Relaxed surfaces of GaP (F-43m)

Miller indices refer to the conventional cell with roughly a = 5.4 Å. A slab's termination, or an adsorbate's site, needn't be the most stable one. Unless it was free, the lattice is the bulk crystal's, which may come from another functional.

A (110) slab (8 Ga and 8 P atoms), relaxed in r2SCAN+rVV10:
16
Lattice="3.8224 0 0 0 5.4056 0 0 0 27.3183" pbc="T T F"
P 1.911 1.44 6.698
Ga 0 0.307 7.319
Ga 1.911 2.619 8.756
P 0 3.981 8.856
P 1.911 1.304 10.74
Ga 0 5.343 10.795
Ga 1.911 2.635 12.676
P 0 3.993 12.712
P 1.911 1.291 14.607
Ga 0 5.338 14.642
Ga 1.911 2.64 16.523
P 0 4.007 16.578
P 1.911 1.278 18.462
Ga 0 5.322 18.563
Ga 1.911 3.01 19.999
P 0 4.143 20.62

A (110) slab (11 Ga and 11 P atoms), relaxed in r2SCAN+rVV10 with the first 6 atoms held:
22
Lattice="3.8224 0 0 0 5.4056 0 0 0 33.0518" pbc="T T F"
Ga 0 0 14.615
P 1.911 1.351 14.615
Ga 1.911 2.703 16.526
P 0 4.054 16.526
Ga 0 0 18.437
P 1.911 1.351 18.437
P 1.911 1.502 6.692
Ga 0 0.368 7.308
Ga 1.911 2.679 8.751
P 0 4.04 8.843
P 1.911 1.364 10.736
Ga 0 5.402 10.781
Ga 1.911 2.691 12.677
P 0 4.051 12.695
Ga 1.911 2.691 20.375
P 0 4.051 20.357
P 1.911 1.364 22.316
Ga 0 5.402 22.271
P 0 4.04 24.209
Ga 1.911 2.679 24.301
Ga 0 0.368 25.743
P 1.911 1.502 26.359
